Relaxed point defects in NbMoCo2Si2 (Pmn21)

Each is one defect in a periodic cell, named by the atoms that it adds and removes. Nearby atoms may have rearranged, and its site needn't be the most stable one. Unless it was free, the lattice is the bulk crystal's, which may come from another functional.

One Nb vacancy (Co16Mo8Nb7Si16, net moment 0.1 μB), relaxed in r2SCAN:
47
Lattice="0 6.1321 -6.9534 0 6.1321 6.9534 7.1898 -6.1321 0" pbc="T T T"
Si 3.577 3.248 -6.127
Nb 5.395 1.379 -5.792
Mo 1.781 4.438 -4.689
Si 0 6.27 -4.33
Co 3.642 2.384 -3.925
Co 0 8.511 -3.923
Co 5.399 0.666 -3.057
Co 1.79 6.799 -3.057
Si 1.814 2.861 -2.667
Si 5.482 2.989 -2.631
Nb 3.578 4.723 -2.253
Nb 0 4.72 -2.241
Mo 0 1.711 -1.216
Mo 3.6 1.678 -1.235
Mo 0 7.812 -1.216
Mo 3.59 7.81 -1.235
Si 1.678 -0.216 -0.988
Si 5.511 5.916 -0.988
Si 5.387 -0.117 -0.841
Si 1.803 6.015 -0.841
Co 5.389 -2.382 -0.442
Co 5.369 3.729 -0.44
Co 1.801 3.751 -0.442
Co 1.821 9.861 -0.44
Co 3.55 -0.631 0.387
Co 0 5.498 0.437
Co 3.64 5.501 0.387
Co 0 11.657 0.441
Si 3.613 3.248 0.827
Si 0 9.411 0.798
Si 0 3.276 0.851
Nb 1.795 1.379 1.162
Nb 5.441 1.388 1.272
Nb 1.749 7.52 1.272
Mo 5.353 -1.681 2.222
Mo 1.837 4.451 2.222
Mo 5.409 4.438 2.265
Si 3.562 0.127 2.604
Si 3.628 6.259 2.604
Si 0 6.119 2.845
Co 3.548 2.384 3.029
Co 0 8.484 3.045
Co 5.336 0.656 3.87
Co 1.854 6.788 3.87
Si 5.376 2.861 4.287
Si 1.708 2.989 4.322
Nb 3.612 4.723 4.701

One Mo vacancy (Co16Mo7Nb8Si16), relaxed in r2SCAN:
47
Lattice="0 6.1321 -6.9534 0 6.1321 6.9534 7.1898 -6.1321 0" pbc="T T T"
Si 3.615 3.282 -6.106
Nb 5.407 1.42 -5.714
Mo 1.74 4.435 -4.705
Si 0 6.29 -4.281
Co 3.62 2.379 -3.891
Co 0 8.556 -3.93
Co 5.333 0.607 -3.074
Co 1.857 6.739 -3.074
Si 1.803 2.866 -2.659
Si 5.471 2.785 -2.532
Nb 0 4.702 -2.228
Nb 3.609 4.707 -2.235
Mo 0 1.695 -1.218
Mo 3.569 1.698 -1.185
Mo 3.621 7.83 -1.185
Si 5.435 -0.025 -0.885
Si 1.755 6.107 -0.885
Si 1.803 -0.121 -0.839
Si 5.387 6.011 -0.839
Co 5.396 -2.351 -0.44
Co 1.794 3.781 -0.44
Co 5.362 3.773 -0.412
Co 1.828 9.905 -0.412
Co 3.623 -0.628 0.424
Co 0 5.529 0.391
Co 3.567 5.504 0.424
Co 0 11.634 0.421
Si 0 9.347 0.716
Si 0 3.294 0.828
Si 3.575 3.282 0.847
Nb 1.783 1.42 1.239
Nb 5.358 1.426 1.26
Nb 1.832 7.558 1.26
Mo 5.45 4.435 2.249
Mo 5.388 -1.715 2.307
Mo 1.801 4.417 2.307
Si 3.594 0.098 2.611
Si 0 6.247 2.609
Si 3.595 6.23 2.611
Co 0 8.5 3.028
Co 3.57 2.379 3.062
Co 5.396 0.628 3.898
Co 1.793 6.76 3.898
Si 5.387 2.866 4.295
Si 1.719 2.785 4.421
Nb 0 4.711 4.722
Nb 3.581 4.707 4.719

One Co vacancy (Co15Mo8Nb8Si16, net moment 0.2 μB), relaxed in r2SCAN:
47
Lattice="0 6.1321 -6.9534 0 6.1321 6.9534 7.1898 -6.1321 0" pbc="T T T"
Si 3.579 3.274 -6.104
Nb 5.433 1.435 -5.685
Mo 1.739 4.445 -4.669
Si 0 6.378 -4.26
Co 3.616 2.378 -3.911
Co 5.337 0.56 -3.03
Co 1.853 6.693 -3.03
Si 5.537 2.795 -2.789
Si 1.813 2.859 -2.639
Nb 0 4.724 -2.252
Nb 3.652 4.678 -2.234
Mo 0 1.707 -1.19
Mo 3.675 1.703 -1.211
Mo 0 7.849 -1.194
Mo 3.515 7.835 -1.211
Si 1.802 -0.088 -0.834
Si 5.381 -0.145 -0.845
Si 1.809 5.987 -0.845
Si 5.387 6.044 -0.834
Co 5.372 -2.392 -0.429
Co 1.818 3.74 -0.429
Co 5.394 3.758 -0.448
Co 1.796 9.89 -0.448
Co 3.581 -0.627 0.429
Co 0 5.519 0.408
Co 3.609 5.505 0.429
Co 0 11.637 0.424
Si 0 3.291 0.834
Si 3.611 3.274 0.849
Si 0 9.407 0.825
Nb 5.4 1.414 1.235
Nb 1.79 7.546 1.235
Nb 1.757 1.435 1.268
Mo 5.412 -1.679 2.241
Mo 1.778 4.453 2.241
Mo 5.451 4.445 2.285
Si 3.602 0.1 2.619
Si 0 6.247 2.648
Si 3.588 6.232 2.619
Co 3.574 2.378 3.043
Co 0 8.502 3.053
Co 5.386 0.633 3.911
Co 1.803 6.765 3.911
Si 1.653 2.795 4.165
Si 5.376 2.859 4.315
Nb 0 4.707 4.746
Nb 3.538 4.678 4.72

One Si vacancy (Co16Mo8Nb8Si15), relaxed in r2SCAN:
47
Lattice="0 6.1321 -6.9534 0 6.1321 6.9534 7.1898 -6.1321 0" pbc="T T T"
Si 3.622 3.241 -6.102
Nb 5.528 1.338 -5.613
Mo 1.745 4.466 -4.698
Co 3.573 2.384 -3.914
Co 0 8.462 -3.922
Co 5.428 0.615 -3.051
Co 1.761 6.747 -3.051
Si 5.388 2.851 -2.661
Si 1.775 2.893 -2.641
Nb 0 4.897 -2.477
Nb 3.603 4.714 -2.235
Mo 0 1.698 -1.196
Mo 3.595 1.684 -1.212
Mo 0 7.829 -1.242
Mo 3.595 7.816 -1.212
Si 5.4 -0.137 -0.854
Si 1.79 5.995 -0.854
Si 1.803 -0.119 -0.83
Si 5.386 6.013 -0.83
Co 5.405 -2.391 -0.437
Co 1.785 3.741 -0.437
Co 5.371 3.741 -0.444
Co 1.819 9.873 -0.444
Co 3.607 -0.649 0.428
Co 0 5.514 0.41
Co 3.583 5.483 0.428
Co 0 11.635 0.424
Si 0 3.279 0.833
Si 0 9.404 0.82
Si 3.568 3.241 0.852
Nb 5.386 1.411 1.232
Nb 1.803 7.543 1.232
Nb 1.662 1.338 1.34
Mo 5.411 -1.688 2.276
Mo 1.779 4.444 2.276
Mo 5.444 4.466 2.256
Si 3.579 0.117 2.632
Si 3.611 6.249 2.632
Si 0 6.258 2.635
Co 3.617 2.384 3.039
Co 0 8.512 3.033
Co 5.389 0.645 3.905
Co 1.801 6.777 3.905
Si 1.802 2.851 4.293
Si 5.415 2.893 4.312
Nb 0 4.714 4.731
Nb 3.586 4.714 4.718
